Relaxed structures: SnO on Mo0.5W0.5Se2

In the stack, the two sheets are strained by up to about 3% to share a cell.

The stack (Mo12O32Se48Sn32W12), relaxed in r2SCAN+rVV10:
136
Lattice="13.3914 0 0 2.6877 16.9456 0 0 0 23.505" pbc="T T F"
Se 3.272 1.885 6.999
Se 6.617 1.886 7.001
Se 9.966 1.885 7.004
Se 13.311 1.886 6.996
Se 1.483 4.713 6.994
Se 4.837 4.707 7.003
Se 8.179 4.712 7.001
Se 11.531 4.708 7.005
Se 3.048 7.536 6.993
Se 6.401 7.532 7.005
Se 9.744 7.535 7
Se 13.095 7.532 7.004
Se 4.614 10.359 6.996
Se 7.963 10.358 7.005
Se 11.308 10.359 7
Se 14.658 10.358 7.001
Se 2.83 13.185 6.999
Se 6.179 13.182 6.998
Se 9.526 13.184 7.005
Se 12.873 13.182 7
Se 4.394 16.008 6.998
Se 7.743 16.006 7
Se 11.09 16.007 7.004
Se 14.436 16.006 6.999
Mo 0.001 -0.001 8.66
Mo 6.698 -0.001 8.668
Mo 1.566 2.824 8.656
W 4.926 2.814 8.664
Mo 8.262 2.824 8.667
W 11.623 2.813 8.665
Mo 3.131 5.647 8.655
W 6.489 5.638 8.667
Mo 9.826 5.647 8.666
W 13.186 5.638 8.664
W 1.359 8.464 8.661
Mo 4.694 8.47 8.658
W 8.055 8.463 8.668
Mo 11.389 8.47 8.665
W 2.924 11.289 8.656
Mo 6.256 11.295 8.664
W 9.619 11.289 8.666
Mo 12.953 11.294 8.665
W 4.49 14.113 8.654
Mo 7.82 14.12 8.668
W 11.184 14.112 8.666
Mo 14.517 14.119 8.664
W 6.051 16.935 8.658
W 12.747 16.935 8.664
Se 3.265 1.883 10.318
Se 6.616 1.889 10.336
Se 9.967 1.882 10.328
Se 13.318 1.889 10.328
Se 1.489 4.713 10.318
Se 4.83 4.708 10.329
Se 8.179 4.714 10.333
Se 11.531 4.705 10.331
Se 3.048 7.534 10.315
Se 6.398 7.534 10.332
Se 9.744 7.535 10.332
Se 13.097 7.533 10.329
Se 4.606 10.357 10.322
Se 7.963 10.361 10.331
Se 11.308 10.356 10.333
Se 14.664 10.361 10.322
Se 2.836 13.186 10.313
Se 6.172 13.182 10.333
Se 9.526 13.185 10.329
Se 12.873 13.18 10.336
Se 4.394 16.007 10.31
Se 7.739 16.009 10.337
Se 11.091 16.007 10.328
Se 14.439 16.007 10.334
Sn 7.005 0.171 14.141
Sn 12.192 1.227 14.145
Sn 4 2.291 14.147
Sn 9.183 3.347 14.143
Sn 6.175 5.466 14.141
Sn 11.36 6.525 14.142
Sn 8.349 8.644 14.141
Sn 13.536 9.699 14.145
Sn 5.344 10.764 14.147
Sn 10.527 11.82 14.143
Sn 7.519 13.939 14.141
Sn 12.704 14.997 14.142
Sn 0.978 4.405 14.151
Sn 3.161 7.584 14.154
Sn 2.322 12.878 14.151
Sn 4.505 16.057 14.154
O 2.906 0.701 15.281
O 8.093 1.759 15.279
O 13.285 2.816 15.282
O 5.085 3.878 15.281
O 10.272 4.936 15.28
O 2.069 5.994 15.281
O 7.262 7.055 15.28
O 12.45 8.113 15.281
O 4.25 9.174 15.281
O 9.437 10.231 15.278
O 14.628 11.289 15.282
O 6.429 12.351 15.281
O 11.616 13.409 15.279
O 3.413 14.467 15.282
O 8.606 15.528 15.28
O 13.794 16.586 15.281
O 0.309 0.172 15.366
O 5.5 1.228 15.365
O 10.689 2.288 15.365
O 2.488 3.348 15.365
O 7.678 4.407 15.362
O 12.865 5.466 15.366
O 4.667 6.523 15.366
O 9.855 7.585 15.362
O 1.653 8.645 15.366
O 6.844 9.701 15.365
O 12.033 10.761 15.365
O 3.832 11.82 15.365
O 9.022 12.88 15.362
O 14.209 13.939 15.366
O 6.01 14.996 15.366
O 11.199 16.057 15.362
Sn 9.598 0.699 16.5
Sn 1.401 1.76 16.501
Sn 6.589 2.818 16.502
Sn 11.78 3.874 16.502
Sn 3.577 4.935 16.502
Sn 8.768 5.997 16.501
Sn 13.952 7.054 16.503
Sn 5.758 8.111 16.501
Sn 10.942 9.172 16.5
Sn 2.745 10.232 16.501
Sn 7.932 11.291 16.502
Sn 13.123 12.347 16.502
Sn 4.92 13.408 16.502
Sn 10.112 14.47 16.501
Sn 15.296 15.527 16.503
Sn 7.102 16.584 16.501
